Relaxed point defects in SrHf15O31 (P1)

Each is one defect in a periodic cell, named by the atoms that it adds and removes. Nearby atoms may have rearranged, and its site needn't be the most stable one. Unless it was free, the lattice is the bulk crystal's, which may come from another functional.

O in place of one Hf atom (Hf29O63Sr2, charge -4), loosely relaxed in r2SCAN:
94
Lattice="6.5731 7.9495 -0.0049 -0.0193 -0.0083 10.3646 7.1284 -7.9511 -0.0015" pbc="T T T"
Hf 10.374 -3.806 0.046
Sr 6.823 -0.079 0.068
Hf 10.08 4.034 0.124
O 8.317 -3.071 0.828
O 11.57 0.716 0.782
O 4.722 0.613 0.941
O 8.187 4.589 0.882
O 5.248 3.911 1.143
O 5.511 -3.993 1.18
O 3.813 -2.083 1.244
O 10.671 -2.052 1.198
O 2.087 -0.092 1.225
O 7.334 -5.83 1.269
O 8.926 -0.131 1.293
O 7.024 2.05 1.311
O 3.043 2.736 1.561
O 6.393 6.406 1.577
O 9.956 2.587 1.722
Hf 5.383 -5.967 2.21
Hf 4.966 2.085 2.244
Hf 1.655 -1.851 2.274
Hf 8.817 -1.867 2.468
Hf 8.43 1.514 2.623
Hf 1.713 1.599 2.657
Hf 5.014 5.506 2.661
Hf 5.084 -2.601 2.808
O 7.131 -2.877 3.288
O 11.109 0.557 3.495
O 3.634 1.073 3.477
O 8.071 -0.289 3.625
O 6.902 5.098 3.611
O 6.905 -6.147 3.724
O 10.244 -2.377 3.704
O 12.211 -0.456 3.654
O 3.195 -2.323 3.785
O 1.471 -0.236 3.77
O 6.475 1.719 3.752
O 4.803 3.693 3.807
O 4.988 -4.31 3.851
O 5.369 -1.002 4.016
O 9.016 -4.864 4.058
O 8.735 2.866 4.149
Hf 7.103 -4.382 4.828
Hf 3.478 -0.412 4.824
Hf 6.767 3.501 4.86
Hf 10.37 -3.821 5.249
Hf 7.03 -7.763 5.29
Hf 6.804 0.065 5.266
Hf 10.015 3.988 5.319
O 8.399 -3.294 5.919
O 4.831 0.605 6.012
O 8.137 4.532 6.035
O 7.534 -5.97 6.235
O 11.914 0.659 6.16
O 5.525 -4.114 6.312
O 1.993 -0.079 6.268
O 6.999 1.905 6.342
O 5.289 3.867 6.299
O 3.714 -2.112 6.401
O 8.593 -0.049 6.368
O 10.553 -2.229 6.525
O 6.551 -1.453 6.603
O 6.392 6.528 6.587
O 3.1 2.668 6.701
O 9.894 2.638 6.762
Hf 1.743 -1.898 7.431
Hf 8.602 -1.845 7.373
Hf 5.028 2.08 7.425
Hf 5.27 -5.888 7.47
Hf 5.269 -2.482 7.824
Hf 8.553 1.511 7.833
Hf 1.778 1.629 7.836
Hf 5.004 5.517 7.784
O 7.21 -2.911 8.581
O 10.509 1.114 8.641
O 6.964 5.033 8.634
O 6.911 -6.012 8.725
O 3.722 1.147 8.668
O 1.717 -0.238 8.773
O 6.575 1.841 8.819
O 8.51 -0.267 8.877
O 3.118 -2.397 8.978
O 9.944 -2.343 8.986
O 4.762 3.761 8.977
O 5.047 -4.199 9.053
O 5.196 -1.048 9.144
O 12.04 -1.009 9.079
O 9.007 -4.942 9.382
O 8.721 2.923 9.41
Hf 7.076 -4.333 10.048
Hf 3.472 -0.425 10.004
Hf 10.323 -0.433 9.987
Hf 6.808 3.555 10.031
Sr 7.102 -7.894 10.306

O in place of one Hf atom (Hf29O63Sr2, charge -6), loosely relaxed in r2SCAN:
94
Lattice="6.5731 7.9495 -0.0049 -0.0193 -0.0083 10.3646 7.1284 -7.9511 -0.0015" pbc="T T T"
Hf 3.513 -3.848 0.066
Hf 10.398 -3.805 0.081
Sr 6.862 0 0.099
O 11.519 0.842 0.71
O 8.141 4.776 0.691
O 8.353 -3.084 0.803
O 4.746 0.658 0.936
O 5.532 -3.926 1.149
O 5.262 3.904 1.108
O 10.694 -2.049 1.232
O 2.111 -0.048 1.216
O 7.367 -5.783 1.272
O 3.796 -2.043 1.253
O 8.94 -0.166 1.252
O 7.085 2.094 1.328
O 3.064 2.753 1.59
O 9.886 2.857 1.656
O 6.378 6.608 1.772
Hf 11.793 2.037 2.24
Hf 1.682 -1.873 2.263
Hf 5.043 2.11 2.26
Hf 8.814 -1.884 2.45
Hf 1.715 1.575 2.638
Hf 8.669 1.502 2.73
Hf 5.107 -2.591 2.798
Hf 5.062 5.511 2.762
O 10.523 0.981 3.248
O 7.133 -2.919 3.253
O 7.058 4.745 3.284
O 3.673 1.066 3.46
O 8.027 -0.346 3.602
O 6.816 -6.257 3.708
O 10.193 -2.448 3.69
O 3.211 -2.316 3.777
O 1.525 -0.252 3.785
O 6.502 1.695 3.781
O 4.816 3.664 3.839
O 4.992 -4.278 3.861
O 5.383 -1.016 4.037
O 8.996 -4.94 4.094
O 12.575 -1.293 4.282
O 8.75 2.862 4.258
Hf 7.103 -4.453 4.837
Hf 3.477 -0.396 4.819
Hf 6.786 3.501 4.84
Hf 6.817 0.076 5.245
Hf 10.369 -3.806 5.256
Hf 13.548 0.058 5.272
Hf 10.019 4.032 5.331
O 8.381 -3.262 5.874
O 8.103 4.681 5.939
O 4.845 0.635 5.99
O 11.877 0.82 5.999
O 7.52 -5.903 6.297
O 5.526 -4.067 6.3
O 1.993 -0.065 6.273
O 8.606 -0.039 6.347
O 7.021 1.934 6.345
O 5.297 3.899 6.305
O 3.732 -2.076 6.402
O 10.552 -2.231 6.546
O 6.55 -1.402 6.65
O 3.105 2.681 6.71
O 9.88 2.747 6.834
O 6.372 6.7 6.872
Hf 5.302 -5.862 7.431
Hf 8.603 -1.848 7.37
Hf 5.051 2.099 7.416
Hf 1.723 -1.874 7.459
Hf 5.28 -2.46 7.832
Hf 8.581 1.5 7.814
Hf 1.769 1.627 7.827
Hf 4.99 5.497 7.84
O 7.233 -2.952 8.543
O 10.565 1.002 8.526
O 3.767 1.099 8.628
O 6.979 4.915 8.55
O 6.904 -6.02 8.738
O 1.723 -0.224 8.813
O 6.602 1.813 8.803
O 3.147 -2.352 8.929
O 8.513 -0.281 8.873
O 5.048 -4.204 9.029
O 9.954 -2.362 8.974
O 4.763 3.712 8.981
O 12.075 -1.168 9.29
O 5.247 -1.119 9.262
O 9.038 -4.969 9.39
O 8.768 2.873 9.425
Hf 3.495 -0.397 10.024
Hf 10.325 -0.44 10.007
Hf 7.093 -4.355 10.066
Hf 6.825 3.514 10.059
Sr 7.096 -7.85 10.337

O in place of one Hf atom (Hf29O63Sr2, charge +1, atomic moments summing to 0.9 μB), loosely relaxed in r2SCAN:
94
Lattice="6.5731 7.9495 -0.0049 -0.0193 -0.0083 10.3646 7.1284 -7.9511 -0.0015" pbc="T T T"
Hf 3.572 -3.843 0.008
Hf 10.472 -3.904 0.105
O 8.427 -3.204 0.815
O 4.714 0.597 0.842
O 8.161 4.743 0.788
O 11.683 0.448 0.967
O 5.574 -4.016 1.145
O 1.947 -0.26 1.142
O 5.293 3.93 1.074
O 7.333 -5.94 1.195
O 3.891 -2.093 1.227
O 7.091 2.063 1.23
O 8.835 -0.231 1.282
O 10.692 -2.184 1.373
O 9.967 2.558 1.403
O 3.119 2.634 1.486
Hf 5.324 -5.937 2.178
Hf 5.088 2.04 2.202
Hf 1.956 -1.925 2.315
Hf 8.835 -1.997 2.438
Hf 1.751 1.512 2.526
Hf 8.61 1.538 2.63
Hf 5.212 -2.578 2.769
Hf 4.889 5.315 2.918
O 7.186 -2.904 3.308
O 6.964 5.105 3.26
O 3.685 1.009 3.378
O 10.53 1.008 3.415
O 6.729 -6.311 3.711
O 1.503 -0.289 3.708
O 6.656 1.63 3.68
O 4.987 3.551 3.731
O 5.04 -4.297 3.791
O 3.348 -2.277 3.77
O 8.368 -0.341 3.751
O 8.834 -4.976 3.876
O 10.199 -2.226 3.859
O 5.501 -0.955 3.956
O 8.783 3.047 4.013
O 12.37 -1.026 4.129
Hf 7.072 -4.526 4.709
Hf 6.864 3.492 4.729
Hf 3.597 -0.356 4.816
Hf 10.453 -0.414 4.879
Hf 7.166 -7.856 5.192
Hf 6.882 0.076 5.171
Hf 3.51 -3.907 5.298
O 9.828 -4.164 5.723
O 4.941 0.623 5.974
O 11.793 0.672 5.991
O 8.17 4.626 5.953
O 8.568 -3.58 6.099
O 2.05 -0.063 6.216
O 8.852 0.001 6.225
O 7.426 -6.035 6.262
O 5.616 -4.096 6.261
O 7.15 1.882 6.261
O 5.505 3.821 6.304
O 3.818 -2.097 6.369
O 6.813 -1.513 6.491
O 10.584 -1.845 6.641
O 3.021 2.793 6.618
O 9.987 2.65 6.711
O 6.433 6.68 6.721
Hf 5.365 -5.859 7.411
Hf 1.822 -1.872 7.412
Hf 8.665 -1.734 7.407
Hf 5.161 2.086 7.403
Hf 5.147 5.345 7.487
Hf 5.412 -2.456 7.75
Hf 8.611 1.633 7.799
Hf 1.685 1.6 7.859
O 3.677 1.212 8.488
O 7.333 -2.816 8.628
O 10.667 1.117 8.705
O 6.92 5.2 8.691
O 6.916 -6.151 8.771
O 1.707 -0.21 8.76
O 8.538 -0.181 8.777
O 6.642 1.873 8.753
O 3.167 -2.331 8.942
O 5.209 -0.919 8.93
O 4.75 3.732 8.862
O 5.142 -4.169 8.958
O 10.084 -2.148 9.208
O 11.485 -1.594 9.232
O 9.048 -4.888 9.282
O 8.76 3.034 9.275
Hf 3.511 -0.369 9.883
Hf 6.838 3.57 10.032
Hf 7.147 -4.396 10.053
Hf 10.219 -0.203 10.171
Sr 6.459 7.647 10.179
Sr 6.787 -0.081 10.35

O in place of one Hf atom (Hf29O63Sr2, charge -1, atomic moments summing to 0.8 μB), loosely relaxed in r2SCAN:
94
Lattice="6.5731 7.9495 -0.0049 -0.0193 -0.0083 10.3646 7.1284 -7.9511 -0.0015" pbc="T T T"
Hf 3.548 -3.854 0.008
Hf 10.488 -3.834 0.044
Sr 6.914 -0.221 0.175
O 8.082 4.819 0.75
O 8.285 -3.105 0.834
O 11.631 0.67 0.846
O 4.766 0.572 0.918
O 10.954 -2.017 1.038
O 5.567 -3.972 1.067
O 9.082 0.178 1.141
O 5.291 3.866 1.123
O 7.367 -5.876 1.222
O 3.838 -2.094 1.225
O 7.112 2.047 1.249
O 2.036 -0.207 1.255
O 3.083 2.712 1.554
O 9.978 2.826 1.598
O 7.92 -2.373 2.004
Hf 5.338 -5.871 2.181
Hf 5.049 2.039 2.217
Hf 1.933 -1.939 2.339
Hf 1.746 1.56 2.604
Hf 5.211 -2.549 2.715
Hf 8.627 1.618 2.657
Hf 4.819 5.427 2.757
O 7.207 -3.195 2.993
O 6.891 5.072 3.251
O 3.688 0.989 3.412
O 10.579 1.114 3.418
O 6.859 -6.263 3.68
O 1.503 -0.332 3.747
O 6.551 1.745 3.721
O 5.134 -4.212 3.835
O 3.363 -2.277 3.751
O 10.266 -2.296 3.847
O 8.422 -0.069 3.848
O 4.771 3.65 3.786
O 12.351 -0.897 3.883
O 5.601 -1.021 3.961
O 9.044 -5.023 4.126
O 8.747 3.102 4.061
Hf 10.339 -0.417 4.73
Hf 6.824 3.559 4.775
Hf 7.147 -4.537 4.881
Hf 3.579 -0.389 4.851
Hf 7.106 -7.895 5.175
Hf 10.358 -3.892 5.241
Hf 6.908 0.103 5.224
Hf 3.518 -3.929 5.307
O 8.402 -3.322 5.899
O 11.743 0.601 5.937
O 8.177 4.631 5.935
O 4.91 0.638 5.962
O 2.052 -0.07 6.232
O 7.412 -6.071 6.261
O 5.582 -4.142 6.308
O 3.816 -2.098 6.349
O 8.877 -0.1 6.294
O 7.123 1.916 6.291
O 5.315 3.859 6.254
O 10.598 -2.113 6.416
O 6.412 6.57 6.586
O 6.671 -1.34 6.675
O 9.922 2.616 6.689
O 3.112 2.678 6.742
Hf 1.771 -1.885 7.408
Hf 8.625 -1.907 7.428
Hf 11.868 2.003 7.396
Hf 5.09 2.079 7.406
Hf 5.059 5.496 7.749
Hf 5.345 -2.471 7.791
Hf 8.592 1.541 7.869
Hf 1.806 1.604 7.866
O 7.248 -2.984 8.567
O 3.764 1.111 8.63
O 10.543 1.117 8.615
O 6.977 5.025 8.561
O 6.901 -6.14 8.732
O 8.53 -0.294 8.843
O 1.725 -0.24 8.793
O 6.62 1.799 8.787
O 3.178 -2.363 8.892
O 5.058 -4.265 8.951
O 9.988 -2.393 8.959
O 12.087 -0.967 8.963
O 4.818 3.736 8.967
O 5.262 -1.118 9.206
O 9.019 -4.947 9.397
O 8.749 2.97 9.354
Hf 10.385 -0.462 9.949
Hf 7.024 -4.488 9.971
Hf 3.532 -0.426 9.972
Hf 6.827 3.518 10.017
Sr 6.552 7.84 10.349

O in place of one Hf atom (Hf29O63Sr2, charge -3, atomic moments summing to 0.9 μB), loosely relaxed in r2SCAN:
94
Lattice="6.5731 7.9495 -0.0049 -0.0193 -0.0083 10.3646 7.1284 -7.9511 -0.0015" pbc="T T T"
Hf 3.575 -3.868 0.049
Hf 10.531 -3.818 0.009
Sr 6.911 -0.029 0.107
O 8.125 4.835 0.741
O 8.081 -3.04 0.8
O 11.679 0.669 0.849
O 4.732 0.631 0.901
O 5.579 -4.079 1.101
O 10.933 -2.039 1.055
O 9.059 0.227 1.084
O 5.294 3.911 1.105
O 7.412 -5.882 1.234
O 3.908 -2.103 1.209
O 2.059 -0.218 1.259
O 7.053 2.131 1.269
O 7.333 -2.097 1.45
O 3.067 2.78 1.558
O 9.968 2.793 1.58
Hf 5.332 -5.908 2.215
Hf 5.062 2.081 2.208
Hf 2.004 -1.947 2.342
Hf 8.64 1.524 2.563
Hf 1.764 1.586 2.622
Hf 5.42 -2.607 2.778
Hf 4.82 5.433 2.759
O 6.913 5.076 3.227
O 3.691 1.032 3.409
O 10.578 1.075 3.425
O 7.151 -3.028 3.59
O 6.883 -6.257 3.704
O 1.533 -0.33 3.747
O 6.533 1.722 3.714
O 5.005 -4.316 3.796
O 3.401 -2.275 3.755
O 4.795 3.658 3.782
O 10.277 -2.308 3.872
O 12.376 -0.896 3.872
O 8.411 -0.089 3.851
O 5.534 -0.934 3.964
O 8.735 3.07 4.03
O 9.062 -5.025 4.148
Hf 10.327 -0.427 4.728
Hf 6.845 3.533 4.741
Hf 3.613 -0.392 4.807
Hf 7.139 -4.474 4.877
Hf 7.137 -7.883 5.18
Hf 6.911 0.074 5.203
Hf 10.363 -3.9 5.27
Hf 10.086 3.994 5.25
O 11.746 0.572 5.933
O 8.172 4.619 5.921
O 8.464 -3.425 6.047
O 4.917 0.618 5.985
O 2.078 -0.091 6.231
O 5.326 3.848 6.245
O 7.41 -6.144 6.327
O 5.577 -4.162 6.306
O 3.815 -2.123 6.342
O 8.89 -0.126 6.284
O 7.135 1.891 6.279
O 10.62 -2.122 6.447
O 6.68 -1.388 6.648
O 6.439 6.57 6.584
O 3.141 2.636 6.741
O 9.938 2.592 6.665
Hf 1.817 -1.894 7.386
Hf 8.625 -1.919 7.448
Hf 11.882 1.971 7.383
Hf 5.099 2.067 7.388
Hf 5.102 5.522 7.742
Hf 5.334 -2.482 7.795
Hf 8.619 1.543 7.854
Hf 1.809 1.594 7.872
O 7.223 -3.006 8.58
O 3.776 1.124 8.645
O 10.558 1.1 8.615
O 7.012 5.031 8.555
O 6.894 -6.189 8.755
O 1.748 -0.256 8.794
O 8.513 -0.283 8.795
O 6.634 1.854 8.767
O 3.214 -2.38 8.876
O 5.06 -4.284 8.963
O 9.931 -2.386 9.014
O 12.065 -1.013 9.009
O 4.833 3.757 8.952
O 5.281 -1.073 9.152
O 8.766 2.972 9.349
O 9.011 -4.942 9.406
Hf 6.988 -4.534 9.959
Hf 3.556 -0.444 9.978
Hf 6.852 3.542 10.025
Hf 10.316 -0.43 10.054
Sr 6.56 7.811 10.355

O in place of one Hf atom (Hf29O63Sr2, charge -5, atomic moments summing to 0.8 μB), loosely relaxed in r2SCAN:
94
Lattice="6.5731 7.9495 -0.0049 -0.0193 -0.0083 10.3646 7.1284 -7.9511 -0.0015" pbc="T T T"
Hf 3.499 -3.851 0.071
Hf 10.402 -3.804 0.081
Sr 6.85 -0.026 0.089
O 8.149 4.751 0.703
O 8.333 -3.062 0.804
O 11.505 0.796 0.834
O 4.741 0.664 0.928
O 5.531 -3.927 1.149
O 5.257 3.893 1.105
O 10.682 -2.053 1.242
O 2.098 -0.047 1.214
O 7.341 -5.769 1.268
O 3.802 -2.041 1.258
O 8.94 -0.136 1.276
O 7.08 2.086 1.314
O 3.048 2.758 1.592
O 9.908 2.815 1.667
O 6.38 6.585 1.769
Hf 5.343 -5.815 2.198
Hf 5.02 2.112 2.256
Hf 8.246 6.072 2.259
Hf 8.804 -1.883 2.463
Hf 1.72 1.57 2.649
Hf 8.562 1.531 2.677
Hf 5.095 -2.573 2.809
Hf 5.064 5.507 2.763
O 10.592 0.856 3.2
O 7.129 -2.917 3.27
O 7.075 4.724 3.294
O 3.664 1.065 3.455
O 8.048 -0.318 3.606
O 6.823 -6.255 3.69
O 10.183 -2.449 3.699
O 4.992 -4.304 3.843
O 3.218 -2.322 3.786
O 1.523 -0.255 3.788
O 6.518 1.704 3.757
O 4.814 3.661 3.844
O 5.386 -1.003 4.029
O 8.994 -4.945 4.102
O 12.565 -1.296 4.28
O 8.801 2.799 4.254
Hf 7.112 -4.451 4.849
Hf 3.479 -0.395 4.825
Hf 6.786 3.496 4.847
Hf 10.373 -3.805 5.26
Hf 6.825 0.081 5.253
Hf 13.547 0.053 5.258
Hf 10.029 4.024 5.335
O 8.384 -3.269 5.888
O 11.851 0.87 5.926
O 8.113 4.662 5.937
O 4.85 0.642 5.986
O 7.503 -5.924 6.295
O 5.525 -4.063 6.295
O 1.999 -0.069 6.274
O 7.029 1.931 6.344
O 5.305 3.902 6.308
O 3.733 -2.078 6.402
O 8.618 -0.037 6.353
O 10.552 -2.228 6.556
O 6.557 -1.397 6.64
O 3.103 2.68 6.71
O 9.888 2.743 6.848
O 6.366 6.72 6.873
Hf 5.301 -5.859 7.426
Hf 8.611 -1.841 7.366
Hf 5.044 2.098 7.416
Hf 1.732 -1.869 7.456
Hf 5.278 -2.454 7.824
Hf 8.58 1.506 7.824
Hf 1.77 1.625 7.824
Hf 5 5.504 7.841
O 7.23 -2.932 8.539
O 6.98 4.926 8.55
O 10.592 1.002 8.558
O 3.756 1.11 8.632
O 6.901 -6.016 8.739
O 1.716 -0.222 8.814
O 6.597 1.816 8.803
O 3.134 -2.357 8.937
O 8.52 -0.273 8.881
O 5.049 -4.198 9.026
O 9.94 -2.35 8.992
O 4.759 3.725 8.979
O 5.231 -1.108 9.243
O 12.068 -1.167 9.302
O 9.031 -4.96 9.39
O 8.763 2.872 9.429
Hf 7.105 -4.323 10.034
Hf 10.311 -0.464 10.011
Hf 3.487 -0.394 10.022
Hf 6.816 3.523 10.04
Sr 7.089 -7.847 10.339

Sr in place of one O atom (Hf30O61Sr3, charge +2, atomic moments summing to 1.1 μB), loosely relaxed in r2SCAN:
94
Lattice="6.5731 7.9495 -0.0049 -0.0193 -0.0083 10.3646 7.1284 -7.9511 -0.0015" pbc="T T T"
Sr 6.561 7.859 0.037
Hf 3.539 -3.934 0.053
O 8.391 -3.236 0.798
O 8.147 4.742 0.751
O 11.578 0.501 0.965
O 8.778 -0.159 1.141
O 5.287 4.177 1.089
O 5.515 -4.171 1.179
O 10.601 -2.041 1.215
O 2.204 -0.162 1.169
O 6.7 1.978 1.187
O 7.374 -5.928 1.275
O 3.884 -2.108 1.257
O 3.195 2.609 1.418
O 9.896 2.626 1.531
Sr 5.665 -0.09 2.094
Hf 11.886 1.918 2.246
Hf 1.857 -1.956 2.31
Hf 8.681 -1.905 2.295
Hf 4.991 2.593 2.362
Hf 1.773 1.533 2.576
Hf 8.559 1.559 2.627
Hf 4.995 5.709 2.669
Hf 5.217 -2.837 2.768
O 7.201 -3.07 3.328
O 3.825 0.979 3.277
O 6.939 5 3.312
O 10.378 0.933 3.431
O 7.912 -0.284 3.504
O 6.884 -6.295 3.725
O 1.591 -0.271 3.728
O 6.451 1.806 3.708
O 3.285 -2.377 3.755
O 10.127 -2.13 3.755
O 4.739 3.93 3.791
O 5.033 -4.473 3.885
O 9.099 -4.988 4.044
O 12.392 -0.859 4.041
O 5.426 -1.15 4.139
O 8.725 2.974 4.08
Hf 7.124 -4.489 4.83
Hf 3.541 -0.433 4.834
Hf 6.839 3.561 4.84
Hf 10.509 -0.381 4.939
Hf 7.199 -7.832 5.245
Hf 3.509 -3.927 5.292
Hf 10.322 -3.881 5.285
Hf 6.813 0.076 5.274
O 8.417 -3.326 5.911
O 4.852 0.655 5.945
O 11.82 0.642 6.046
O 8.173 4.544 5.976
O 8.811 -0.117 6.058
O 2.013 -0.083 6.221
O 7.435 -6.029 6.319
O 5.599 -4.047 6.322
O 7.104 1.897 6.264
O 5.263 3.841 6.253
O 3.757 -2.081 6.364
O 10.619 -2.078 6.37
O 6.384 6.542 6.577
O 9.992 2.615 6.67
O 3.073 2.672 6.733
O 6.628 -1.25 6.806
Hf 1.704 -1.916 7.345
Hf 8.59 -1.919 7.39
Hf 5.023 2.084 7.399
Hf 5.375 -5.849 7.477
Hf 5.297 -2.464 7.832
Hf 8.646 1.664 7.785
Hf 5.03 5.494 7.774
Hf 1.753 1.603 7.868
O 6.936 5.016 8.548
O 7.235 -2.909 8.599
O 8.676 -0.209 8.606
O 1.607 -0.298 8.72
O 3.756 1.02 8.693
O 10.615 1.209 8.688
O 6.617 1.914 8.686
O 6.918 -6.104 8.797
O 3.091 -2.435 8.856
O 9.976 -2.358 8.904
O 5.077 -4.206 9.006
O 4.766 3.722 8.957
O 12.056 -1.03 9.077
O 9.028 -4.968 9.339
O 5.141 -1.195 9.398
O 8.715 2.949 9.358
Hf 3.275 -0.63 9.811
Hf 10.361 -0.41 9.94
Sr 6.952 -0.017 9.959
Hf 6.778 3.585 9.976
Hf 7.102 -4.429 10.056
Hf 10.347 -3.795 10.354

Sr in place of one O atom (Hf30O61Sr3, charge +4), loosely relaxed in r2SCAN:
94
Lattice="6.5731 7.9495 -0.0049 -0.0193 -0.0083 10.3646 7.1284 -7.9511 -0.0015" pbc="T T T"
Hf 10.108 3.959 0.041
Sr 6.612 7.885 0.019
O 8.141 4.77 0.748
O 8.374 -3.215 0.826
O 2.339 -0.232 1.137
O 11.664 0.352 1.074
O 5.341 4.246 1.142
O 5.564 -4.197 1.224
O 10.592 -2.084 1.247
O 8.784 -0.186 1.227
O 6.609 1.93 1.159
O 7.428 -5.952 1.255
O 3.922 -2.248 1.305
O 3.304 2.528 1.377
O 9.922 2.547 1.489
Sr 4.885 -0.089 1.76
Hf 8.764 -1.905 2.34
Hf 11.905 1.881 2.26
Hf 1.964 -2.007 2.358
Hf 5.085 2.625 2.369
Hf 1.785 1.594 2.613
Hf 8.574 1.524 2.656
Hf 4.896 5.676 2.743
Hf 5.247 -2.889 2.833
O 7.193 -2.968 3.306
O 6.911 5.122 3.253
O 3.774 1.091 3.386
O 10.418 1.029 3.476
O 1.547 -0.283 3.607
O 6.911 -6.25 3.725
O 8.213 -0.298 3.706
O 6.522 1.807 3.685
O 3.332 -2.36 3.789
O 10.181 -2.168 3.785
O 4.784 3.933 3.833
O 5.049 -4.466 3.931
O 5.462 -1.013 3.862
O 12.351 -0.777 3.948
O 9.081 -4.888 4.007
O 8.731 3.048 4.028
Hf 6.85 3.558 4.848
Hf 7.141 -4.478 4.871
Hf 3.555 -0.418 4.873
Hf 10.413 -0.343 4.935
Hf 7.146 -7.838 5.212
Hf 6.829 0.083 5.234
Hf 10.334 -3.875 5.321
Hf 10.087 4.003 5.328
O 4.881 0.62 5.942
O 8.425 -3.333 5.952
O 11.788 0.636 6.039
O 8.179 4.534 5.959
O 1.973 -0.096 6.137
O 8.817 -0.058 6.198
O 7.098 1.913 6.233
O 7.413 -6.028 6.298
O 3.785 -2.061 6.328
O 5.26 3.841 6.276
O 5.593 -4.053 6.36
O 10.604 -2.062 6.37
O 6.344 6.515 6.525
O 6.63 -1.285 6.737
O 3.075 2.642 6.7
O 9.975 2.605 6.703
Hf 8.223 6.019 7.288
Hf 8.588 -1.898 7.422
Hf 5.037 2.075 7.388
Hf 5.353 -5.87 7.49
Hf 5.31 -2.464 7.836
Hf 1.731 1.632 7.836
Hf 8.624 1.616 7.797
Hf 5.004 5.497 7.788
O 6.92 5.014 8.534
O 7.228 -2.867 8.639
O 1.546 -0.292 8.626
O 3.709 1.007 8.621
O 8.675 -0.228 8.697
O 6.613 1.868 8.679
O 6.913 -6.103 8.801
O 3.089 -2.456 8.778
O 10.614 1.218 8.753
O 10.023 -2.355 8.917
O 5.087 -4.198 9.032
O 4.769 3.698 8.981
O 12.089 -1.005 9.088
O 9.024 -4.953 9.324
O 5.118 -1.17 9.436
O 8.684 2.943 9.366
Hf 3.216 -0.647 9.656
Hf 10.397 -0.421 9.961
Hf 6.778 3.577 9.964
Hf 7.1 -4.427 10.062
Sr 6.962 -0.021 10.055
Hf 10.345 -3.825 10.351

Sr in place of one O atom (Hf30O61Sr3, charge -2), loosely relaxed in r2SCAN:
94
Lattice="6.5731 7.9495 -0.0049 -0.0193 -0.0083 10.3646 7.1284 -7.9511 -0.0015" pbc="T T T"
Hf 10.384 -3.83 0.041
Hf 10.097 4.009 0.049
Sr 6.578 7.858 0.074
O 8.423 -3.213 0.729
O 8.116 4.747 0.679
O 11.578 0.647 0.836
O 5.286 4.078 1.022
O 5.556 -4.18 1.156
O 3.829 -2.223 1.17
O 10.665 -2.025 1.174
O 2.309 -0.128 1.183
O 8.897 -0.098 1.211
O 7.421 -5.905 1.272
O 7.009 2.132 1.273
O 9.911 2.677 1.567
O 3.096 2.822 1.622
Sr 4.981 -0.32 1.924
Hf 11.907 1.949 2.233
Hf 5.115 2.464 2.241
Hf 1.768 -1.978 2.257
Hf 8.567 -1.916 2.258
Hf 8.571 1.536 2.618
Hf 1.792 1.552 2.622
Hf 5.051 5.65 2.643
Hf 5.369 -2.773 2.714
O 6.964 4.907 3.303
O 7.295 -3.138 3.372
O 3.777 1.043 3.404
O 10.51 0.975 3.401
O 6.877 -6.313 3.717
O 3.34 -2.291 3.719
O 10.085 -2.21 3.741
O 6.515 1.71 3.698
O 1.586 -0.281 3.779
O 8.295 -0.26 3.784
O 4.762 3.838 3.787
O 5.084 -4.435 3.898
O 12.322 -0.964 4.099
O 8.755 2.953 4.106
O 9.053 -5.042 4.156
O 5.504 -1.091 4.185
Hf 10.359 -0.412 4.832
Hf 6.826 3.52 4.815
Hf 7.11 -4.501 4.859
Hf 3.539 -0.428 4.854
Hf 7.134 -7.866 5.211
Hf 3.518 -3.9 5.245
Hf 10.335 -3.859 5.221
Hf 6.823 0.074 5.262
O 8.399 -3.308 5.938
O 8.15 4.624 5.895
O 4.867 0.675 5.955
O 11.732 0.665 5.973
O 1.999 -0.073 6.24
O 8.84 -0.069 6.245
O 5.275 3.872 6.243
O 7.382 -6.069 6.312
O 5.586 -4.052 6.338
O 7.102 1.919 6.272
O 3.764 -2.072 6.361
O 10.597 -2.066 6.361
O 6.359 6.589 6.62
O 3.063 2.721 6.72
O 9.938 2.688 6.703
O 6.632 -1.261 6.798
Hf 1.703 -1.911 7.344
Hf 5.327 -5.874 7.434
Hf 8.582 -1.908 7.429
Hf 5.027 2.111 7.378
Hf 5.286 -2.46 7.845
Hf 1.738 1.612 7.823
Hf 8.622 1.588 7.793
Hf 4.989 5.505 7.773
O 3.704 1.024 8.509
O 6.936 4.99 8.5
O 7.228 -2.967 8.572
O 10.575 1.128 8.606
O 1.592 -0.277 8.729
O 6.6 1.877 8.696
O 6.892 -6.081 8.766
O 3.124 -2.393 8.821
O 8.574 -0.248 8.77
O 10 -2.377 8.889
O 4.759 3.722 8.917
O 5.051 -4.218 9.004
O 12.074 -1.04 9.099
O 5.184 -1.14 9.339
O 8.718 2.931 9.331
O 9.051 -5.024 9.363
Hf 3.329 -0.504 9.772
Hf 10.349 -0.434 9.975
Hf 6.78 3.564 9.951
Hf 7.1 -4.439 10.05
Sr 6.885 0.072 10.25
